Relaxed structures: amorphous Ta50Bi30Pb20 oxide

A learned potential made each cell by melting and quenching, and DFT then relaxed it at 0 K.

A cell of the glass, with its volume free (Bi11O66Pb7Ta17), relaxed in r2SCAN+rVV10:
101
Lattice="11.9506 0 0 0 11.9506 0 0 0 11.9506" pbc="T T T"
O 3.412 7.457 0.047
Ta 9.879 2.682 0.133
Ta 1.601 6.961 0.224
Ta 11.054 9.34 0.229
O 9.229 10.161 0.231
Pb 5.529 0.94 0.349
O 11.568 1.805 0.404
Ta 5.007 6.28 0.401
O 1.077 8.827 0.483
O 8.26 3.7 0.636
O 10.749 4.353 0.698
O 10.532 7.663 0.699
Bi 9.024 5.921 0.794
O 9.02 1.297 1.265
Ta 0.556 0.469 1.431
O 2.012 1.965 1.639
O 4.481 5.022 1.616
O 5.584 7.677 1.643
O 11.447 10.797 1.556
O 3.883 9.989 1.765
O 5.991 2.754 1.947
Pb 0.79 4.161 1.857
O 1.226 6.495 1.956
O 7.021 9.979 2.016
Bi 8.751 11.174 2.593
Bi 8.03 2.669 2.745
Ta 5.338 9.292 2.673
Pb 1.92 9.432 2.793
O 1.822 11.719 2.825
O 7.043 4.87 3.004
O 8.708 7.03 2.983
O 7.188 0.617 3.136
O 11.62 1.336 3.117
Ta 5.162 3.933 3.212
Ta 2.685 1.493 3.355
O 4.355 0.802 3.473
O 3.336 3.408 3.538
Ta 7.336 6.479 4.012
O 3.911 8.48 3.99
O 10.38 3.481 4.331
O 5.122 5.622 4.319
O 6.41 8.125 4.254
O 5.488 10.403 4.316
O 5.907 2.894 4.645
Ta 11.542 2.146 4.85
Bi 3.167 6.291 4.77
Bi 6.001 0.588 4.936
O 1.625 1.676 4.916
O 8.661 10.943 4.856
O 8.127 6.027 5.642
Ta 5.115 8.946 5.646
O 7.981 1.587 5.827
Pb 10.602 5.346 5.945
O 10.611 0.985 5.972
O 0.342 3.431 6.24
O 4.007 7.503 6.325
Ta 8.962 11.848 6.434
Bi 7.331 3.604 6.507
O 3.03 5.079 6.539
O 6.531 8.584 6.945
O 4.643 10.271 6.86
Bi 2.373 2.956 6.976
O 9.351 4.01 7.335
O 7.207 11.372 7.341
O 9.969 10.623 7.474
O 6.073 5.502 8.012
O 10.679 6.725 7.986
Pb 7.889 6.959 7.966
O 6.252 2.469 8.091
O 8.821 0.999 8.344
Bi 4.076 6.12 8.275
O 1.195 1.87 8.407
Bi 10.743 2.522 8.38
Ta 5.926 9.894 8.417
Ta 6.932 0.909 8.823
O 3.09 4.055 8.924
O 5.468 11.633 9.13
O 11.655 4.328 9.278
O 4.806 8.733 9.316
O 2.494 11.375 9.309
O 7.547 9.448 9.435
Ta 11.046 6.016 9.624
Bi 9.769 10.959 9.558
O 11.432 0.363 9.702
Ta 1.361 0.66 9.934
O 9.607 2.715 10.29
O 11.134 9.426 10.331
Pb 6.839 3.989 10.443
O 9.398 5.987 10.515
O 7.11 1.321 10.629
O 0.552 6.816 10.569
O 4.457 5.458 10.672
O 2.25 2.176 10.807
Ta 3.211 3.769 10.773
Pb 3.571 9.96 11.002
O 4.846 2.937 11.211
O 5.804 10.469 11.571
Bi 7.33 9.114 11.686
O 6.792 6.057 11.821
O 1.394 11.797 11.806
O 2.04 4.9 11.886

A cell of the glass, with its volume free (Bi10O67Pb7Ta18), relaxed in r2SCAN+rVV10:
102
Lattice="11.8173 0 0 0 11.8173 0 0 0 11.8173" pbc="T T T"
Bi 3.256 6.948 0.082
O 10.723 9.068 0.308
O 7.632 7.334 0.438
O 9.642 11.717 0.481
Pb 1.625 10.22 0.742
O 3.515 11.67 0.676
Ta 6.434 2.162 0.792
Bi 2.641 1.935 0.94
O 10.234 4.135 0.874
O 6.112 10.029 0.884
Ta 7.867 11.196 0.855
Ta 11.705 5.037 1.446
O 11.092 6.858 1.382
O 0.879 0.749 1.525
O 6.95 3.864 1.678
O 7.61 1.071 1.831
O 1.13 3.523 1.781
O 2.149 6.036 1.913
O 4.585 6.95 1.972
Bi 6.483 8.071 2.038
O 5.024 1.951 2.194
O 8.286 9.989 2.311
Bi 10.136 8.869 2.423
O 11.158 10.61 3.078
Ta 3.479 5.968 3.271
O 2.217 11.015 3.25
Ta 0.619 0.103 3.394
O 4.63 4.488 3.389
O 11.683 4.921 3.414
O 7.106 6.299 3.407
O 2.652 2.336 3.536
Ta 7.341 4.364 3.51
O 9.082 4.018 3.553
O 11.646 1.95 3.756
Ta 1.007 3.409 3.773
Ta 4.571 2.362 4.006
O 6.431 2.921 4.463
O 2.285 4.88 4.538
O 3.409 7.408 4.502
O 4.632 0.679 4.75
O 6.119 8.547 4.789
Bi 6.66 10.635 4.983
O 8.994 7.721 5.066
O 0.955 0.2 5.327
Pb 10.166 5.356 5.327
Ta 7.217 7.014 5.405
O 7.813 5.153 5.507
Pb 2.952 10.935 5.481
O 0.885 3.314 5.807
O 4.022 3.264 5.892
O 8.5 10.294 5.912
O 5.522 6.086 6.09
Ta 2.501 4.197 6.495
Bi 4.112 7.569 6.452
Pb 11.332 1.485 6.593
O 11.061 9.262 6.71
Pb 6.244 3.811 6.804
Ta 9.236 8.821 6.866
O 5.66 10.516 6.851
O 2.76 5.99 6.985
O 7.489 7.75 7.137
O 10.108 4.107 7.293
O 3.479 0.268 7.539
O 10.069 6.918 7.609
Bi 0.563 8.05 7.879
O 0.806 0.898 8.249
O 1.909 3.694 8.238
O 1.859 9.878 8.184
Ta 5.165 11.594 8.335
O 6.359 1.16 8.403
O 4.835 3.85 8.567
O 8.909 9.508 8.603
Ta 10.176 5.32 8.716
O 0.305 5.886 8.983
Ta 2.003 11.551 8.99
Bi 8.22 2.36 9.112
O 8.408 4.791 9.351
O 9.649 0.979 9.704
O 11.383 8.562 9.654
O 5.676 10.243 9.663
O 11.056 3.727 9.772
Pb 7.239 8.445 9.845
Ta 1.074 4.212 9.908
O 3.814 11.781 9.915
Bi 10.111 10.648 10.231
Ta 4.67 4.225 10.32
O 2.972 5.035 10.434
O 9.944 6.398 10.569
O 1.109 11.285 10.622
O 5.886 5.485 10.843
O 1.515 2.679 10.932
O 8.164 10.144 11.038
O 7.583 2.775 11.135
Ta 11.429 7.453 11.251
O 1.452 7.924 11.387
O 4.807 2.745 11.491
O 0.602 5.454 11.488
Ta 4.785 10.748 11.452
O 6.283 0.405 11.644
Bi 8.157 5.264 11.578
O 3.856 9.128 11.586
Pb 10.899 1.868 11.73

A cell of the glass, with its volume free (Bi11O66Pb7Ta17), relaxed in r2SCAN+rVV10:
101
Lattice="11.6921 0 0 0 11.6921 0 0 0 11.6921" pbc="T T T"
O 3.929 9.385 0.314
Pb 10.693 10.138 0.338
Ta 5.016 7.654 0.453
O 2.637 11.346 0.798
O 8.986 11.519 0.85
O 5.311 11.623 0.931
O 6.793 3.48 1.054
O 8.882 5.891 1.108
O 1.353 7.942 1.058
Bi 2.04 1.643 1.593
O 3.824 2.84 1.595
Bi 7.303 10.231 1.556
Pb 11.152 5.201 1.741
O 4.294 6.465 1.666
O 8.758 8.537 1.67
O 5.36 8.815 2.103
Ta 3.936 10.48 2.1
Ta 7.709 4.624 2.186
O 9.324 3.677 2.365
Pb 5.477 1.688 2.588
O 11.407 9.774 2.573
O 6.934 6.297 2.811
O 11.073 7.17 2.807
Ta 1.014 8.383 2.814
O 3.381 0.543 2.998
Pb 9.092 1.406 3.026
O 1.445 3.621 2.992
O 2.676 9.441 3.028
Pb 3.255 4.802 3.516
O 5.346 10.76 3.622
O 11.163 1.678 3.731
O 6.846 3.698 3.669
O 1.987 6.795 3.764
Bi 5.396 7.302 3.798
Bi 9.678 8.472 3.76
O 8.12 10.872 3.959
O 11.013 4.802 4.152
Ta 0.311 3.141 4.457
O 6.896 8.55 4.827
O 0.476 8.487 4.904
Ta 6.618 10.488 4.982
O 9.127 6.682 5.075
O 5.98 5.733 5.409
O 8.613 3.907 5.514
O 1.662 2.411 5.585
Ta 6.623 4.026 5.574
O 1.94 5.01 5.62
O 5.113 2.93 5.708
Ta 1.402 6.96 5.651
Pb 3.667 1.13 5.866
Ta 9.978 5.203 5.851
O 6.251 0.396 6.019
O 11.34 3.674 6.32
O 5.022 9.822 6.353
O 11.508 6.457 6.577
O 2.677 7.96 6.595
O 10.573 10.807 6.563
Pb 7.253 7.278 6.939
O 7.738 10.303 7.003
Ta 1.487 3.778 7.211
Bi 0.961 10.245 7.197
O 6.963 4.225 7.517
O 2.969 2.771 7.707
O 9.314 5.415 7.671
Ta 4.196 8.826 7.746
Ta 9.482 10.142 7.905
Ta 6.11 11.352 7.887
O 5.013 7.25 8.005
O 4.472 0.591 8.078
O 9.073 8.296 8.099
O 1.832 5.352 8.204
O 11.344 9.249 8.526
O 0.851 0.182 8.605
Bi 5.053 2.965 8.577
O 2.71 9.563 8.739
O 0.451 3.139 8.761
O 5.469 9.87 8.92
O 7.03 0.805 8.985
Bi 10.678 7.127 9.035
Ta 8.152 4.492 9.067
O 9.248 3.053 9.381
O 9.361 11.2 9.438
O 4.128 4.735 9.517
Ta 0.648 1.589 9.767
O 1.162 7.204 9.932
Ta 2.546 5.769 9.961
O 6.683 3.95 10.091
O 8.538 6.095 10.088
Bi 8.68 1.246 10.551
O 4.827 2.161 10.64
Bi 4.059 0.166 10.741
O 3.664 7.277 10.732
O 2.163 1.593 10.848
O 10.923 1.308 10.924
O 9.798 8.145 10.912
Bi 1.987 8.959 10.874
O 1.973 4.739 11.293
Bi 4.973 4.135 11.62
O 6.4 6.379 11.638
O 6.858 8.758 11.602
Ta 8.246 7.306 11.684

A cell of the glass, with its volume free (Bi10O67Pb7Ta18), relaxed in r2SCAN+rVV10:
102
Lattice="11.6963 0 0 0 11.6963 0 0 0 11.6963" pbc="T T T"
Ta 9.128 4.19 0.033
O 2.332 9.707 0.112
Ta 3.133 5.188 0.184
O 2.02 0.841 0.261
O 3.471 7.344 0.274
O 7.088 0.472 0.541
O 10.05 10.592 0.493
O 9.753 2.59 0.939
O 0.733 7.816 1.134
Pb 6.319 2.833 1.25
O 4.576 4.904 1.341
Ta 4.152 8.963 1.25
O 8.506 5.214 1.36
O 4.716 10.92 1.357
O 9.652 8.01 1.535
O 1.844 5.303 1.603
Bi 11.464 6.08 1.847
Bi 1.685 11.065 1.823
Ta 9.859 9.778 2.22
O 5.333 8.09 2.294
Pb 7.607 7.292 2.626
O 3.016 9.557 2.708
O 9.349 0.059 2.771
Bi 10.715 1.813 2.956
O 3.045 0.705 3.078
O 11.447 9.826 3.171
Pb 3.779 5.491 3.435
O 8.316 9.513 3.356
O 10.863 3.993 3.525
O 4.204 3.043 3.795
Pb 4.836 11.014 3.757
O 6.581 1.285 4.059
O 5.903 4.829 4.271
O 0.333 6.368 4.348
O 0.891 1.242 4.372
Ta 2.642 1.967 4.539
O 1.926 3.857 4.514
Bi 8.339 11.538 4.617
O 9.539 1.754 4.776
Ta 5.886 2.888 4.778
Ta 0.194 4.573 4.922
O 8.506 6.523 4.975
O 5.694 7.082 5.045
Pb 0.86 10.628 5.142
O 7.64 3.698 5.268
O 4.024 0.84 5.394
Ta 7.069 5.671 5.679
O 10.365 10.664 5.819
O 3.403 8.787 6.048
Bi 10.636 7.302 6.096
O 6.213 9.752 6.108
O 11.69 3.039 6.239
O 10.575 5.22 6.298
O 5.233 2.886 6.507
Ta 5.215 8.184 6.48
O 2.494 2.238 6.634
Bi 9.328 3.061 6.609
O 0.969 6.824 7.116
O 6.673 6.93 7.263
O 5.922 0.448 7.418
Ta 4.128 1.179 7.356
O 7.713 4.815 7.424
O 0.999 9.551 7.363
Ta 2.257 8.103 7.49
O 0.164 0.597 7.564
O 8.969 1.057 7.613
Ta 10.111 11.313 7.6
O 3.962 6.988 7.681
O 8.49 10.104 7.748
O 3.103 11.39 7.707
Ta 0.826 2.505 7.915
Ta 6.688 10.53 7.995
O 9.545 7.251 8.073
Bi 3.885 4.496 8.249
O 1.753 4.193 8.434
O 5.485 9.087 8.35
Ta 8.116 6.234 8.682
O 4.103 2.381 8.909
O 11.086 3.211 8.905
Bi 1.455 10.918 9.094
O 2.554 8.553 9.333
O 10.659 10.689 9.297
O 1.719 1.505 9.373
Bi 11.602 5.363 9.492
O 6.778 11.008 9.83
O 9.099 5.133 9.875
Bi 4.965 7.614 9.946
O 7.1 7.105 9.976
O 4.283 5.292 10.17
O 11.655 8.193 10.185
O 4.008 11.645 10.194
Pb 9.601 9.012 10.509
O 1.705 6.138 10.645
Ta 3.147 1.665 10.77
Pb 9.006 0.863 11.149
O 7.598 3.239 11.129
Ta 1.527 8.028 11.166
O 2.703 3.455 11.278
O 5.337 9.353 11.355
Ta 5.558 11.417 11.376
O 11.021 4.969 11.578
O 4.887 1.675 11.68

A cell of the glass, with its volume free (Bi11O66Pb7Ta17), relaxed in r2SCAN+rVV10:
101
Lattice="11.7205 0 0 0 11.7205 0 0 0 11.7205" pbc="T T T"
O 1.87 7.769 0.151
Bi 9.174 10.792 0.199
Ta 2.988 9.187 0.41
O 6.445 6.914 0.459
Bi 8.019 5.491 0.577
O 1.276 1.15 0.818
O 0.133 3.615 1.04
O 10.653 6.836 1.001
O 3.734 0.967 1.125
Ta 5.966 8.477 1.417
O 7.964 9.05 1.366
O 10.433 1.214 1.507
O 6.143 4.632 1.866
O 4.144 7.813 1.886
O 2.5 10.234 1.931
O 8.506 2.963 2.114
O 6.013 1.598 2.191
O 5.685 10.353 2.162
Pb 4.076 5.603 2.449
Ta 2.394 0.378 2.471
O 8.27 11.642 2.534
Ta 0.596 3.4 2.836
Ta 6.799 3.182 2.869
O 10.486 9.497 2.935
Ta 9.37 1.336 3.144
O 2.103 2.321 3.085
Pb 11.14 7.176 3.242
O 6.39 7.911 3.286
Bi 8.406 9.433 3.443
O 1.034 5.029 3.484
O 0.812 11.644 3.462
O 8.783 7.113 3.647
Bi 5.834 0.104 3.672
O 3.674 0.16 3.838
O 10.859 2.745 3.831
O 7.56 4.616 4.292
O 7.987 2.016 4.388
O 5.584 2.991 4.448
Ta 7.12 6.466 4.437
O 1.038 8.902 4.37
O 10.105 0.156 4.468
O 5.15 6.004 4.507
Pb 3.364 8.891 4.474
Ta 11.554 10.319 4.458
O 10.106 9.281 5.579
Ta 6.915 3.152 5.884
Bi 0.981 1.36 5.963
Bi 10.557 4.206 6.045
Bi 3.962 5.111 6.15
O 3.046 7.205 6.114
O 0.498 11.054 6.132
O 7.451 6.899 6.177
O 4.15 9.589 6.591
O 6.625 1.51 6.745
O 10.84 2.135 6.7
O 8.577 3.715 6.687
Bi 9.026 0.798 6.879
O 5.887 4.288 6.911
O 0.962 4.026 7.086
O 7.881 10.341 7.268
Ta 9.805 9.348 7.423
O 10.229 5.816 7.554
Ta 3.938 8.09 7.676
O 4.496 6.192 7.885
O 1.636 1.403 7.979
O 10.226 11.047 8.046
Bi 8.205 6.087 8.146
Bi 0.852 6.735 8.079
O 11.336 8.561 8.134
Bi 4.846 1.211 8.156
O 3.616 3.338 8.178
O 8.527 8.217 8.384
Ta 1.792 3.284 8.585
O 2.412 8.212 8.736
O 5.636 8.375 8.681
O 8.731 1.731 8.758
Ta 6.931 9.731 8.809
O 5.792 11.197 9.015
Pb 0.744 10.768 9.283
O 1.951 5.049 9.393
O 6.082 2.375 9.505
Pb 4.985 4.572 9.759
O 3.646 1.194 10.079
O 0.01 6.586 10.055
Ta 7.954 2.396 10.263
O 1.111 2.581 10.389
O 8.83 6.644 10.536
O 7.746 9.99 10.459
O 10.966 0.361 10.681
O 7.365 4.239 10.721
O 10.551 9.328 10.919
O 2.429 10.413 10.913
O 9.774 2.944 10.964
Ta 10.431 7.488 11.029
O 7.802 0.969 11.419
Ta 2.784 1.956 11.495
Ta 11.224 1.928 11.622
Pb 1.509 5.513 11.6
O 4.906 9.231 11.63
Pb 5.593 11.658 11.626
O 3.447 3.665 11.67

A cell of the glass, with its volume free (Bi10O67Pb7Ta18), relaxed in r2SCAN+rVV10:
102
Lattice="11.5877 0 0 0 11.5877 0 0 0 11.5877" pbc="T T T"
Ta 0.458 10.606 0.028
O 10.723 9.35 0.503
O 2.051 9.409 0.613
O 7.911 0.471 0.664
O 2.216 6.857 0.683
O 4.474 4.811 0.827
Pb 0.569 5.218 0.84
O 3.467 2.415 0.948
Pb 7.275 2.686 0.946
O 8.101 7.879 1.403
O 10.573 6.92 1.573
Bi 6.397 10.67 1.588
Bi 3.326 0.387 1.67
Pb 4.204 7.296 1.715
O 9.265 4.184 1.784
O 0.602 10.941 1.998
O 5.42 0.788 2.327
O 1.798 3.997 2.525
Bi 9.823 0.119 2.651
Bi 3.91 3.669 2.703
Bi 1.011 8.883 2.725
Ta 9.237 7.526 2.812
O 11.101 2.229 3.013
O 8.587 1.928 3.224
O 3.131 8.892 3.312
O 10.036 9.156 3.31
O 2.546 1.603 3.379
O 7.759 10.796 3.358
Ta 9.641 3.631 3.452
O 3.777 5.806 3.48
O 5.538 9.543 3.545
Ta 1.151 2.711 3.906
O 9.664 5.86 3.903
O 1.184 6.566 4.224
O 7.696 7.682 4.154
O 11.274 4.143 4.601
Ta 7.245 9.409 4.663
O 0.914 9.784 4.709
O 10.293 11.568 4.686
Bi 6.869 2.121 4.802
O 8.207 3.794 4.771
Ta 4.104 9.39 4.924
O 2.364 4.019 5.012
Ta 2.788 5.946 5.099
O 3.697 11.196 5.225
Ta 11.132 6.081 5.267
Ta 10.782 9.847 5.448
O 3.858 7.473 5.514
O 10.637 7.875 5.49
O 0.982 1.92 5.689
O 5.691 3.729 5.817
O 8.693 9.755 5.833
O 5.873 9.314 5.983
Pb 7.843 5.541 6.525
O 1.092 6.08 6.637
O 7.76 1.564 6.656
Pb 10.401 1.186 6.814
O 3.099 9.317 6.826
O 3.692 5.293 6.866
O 10.284 5.658 6.92
Bi 2.536 11.364 7.049
Bi 1.504 3.472 7.096
O 11.21 10.562 7.081
O 3.386 2.544 7.236
Ta 4.831 3.762 7.487
Bi 3.877 7.627 7.964
Pb 8.186 8.999 8.147
O 5.578 2.003 8.183
O 9.243 3.257 8.166
O 6.826 4.065 8.261
O 7.022 7.025 8.303
Ta 0.02 6.547 8.404
Ta 7.539 2.099 8.468
O 10.23 7.769 8.545
O 4.081 11.255 8.543
O 9.051 0.634 8.687
O 0.792 1.858 8.656
O 1.823 7.349 8.695
O 11.414 4.769 9.083
O 4.443 4.591 9.327
O 6.844 0.519 9.63
Ta 4.883 0.763 9.811
O 3.301 1.962 9.945
Ta 9.888 3.772 9.863
Pb 6.698 5.75 10.012
O 1.022 9.682 10.03
O 3.753 8.071 10.205
Ta 1.289 2.215 10.395
O 8.447 2.448 10.438
O 8.503 9.853 10.439
Ta 8.754 0.086 10.501
O 9.002 5.25 10.459
O 0.225 6.967 10.474
O 2.058 3.959 10.731
Ta 1.96 8.062 10.719
O 5.591 2.556 10.814
O 11.185 2.905 11.028
Ta 4.022 3.651 10.971
O 10.555 0.205 11.053
Bi 9.697 7.742 11.226
O 4.711 11.39 11.389
O 1.559 0.693 11.461
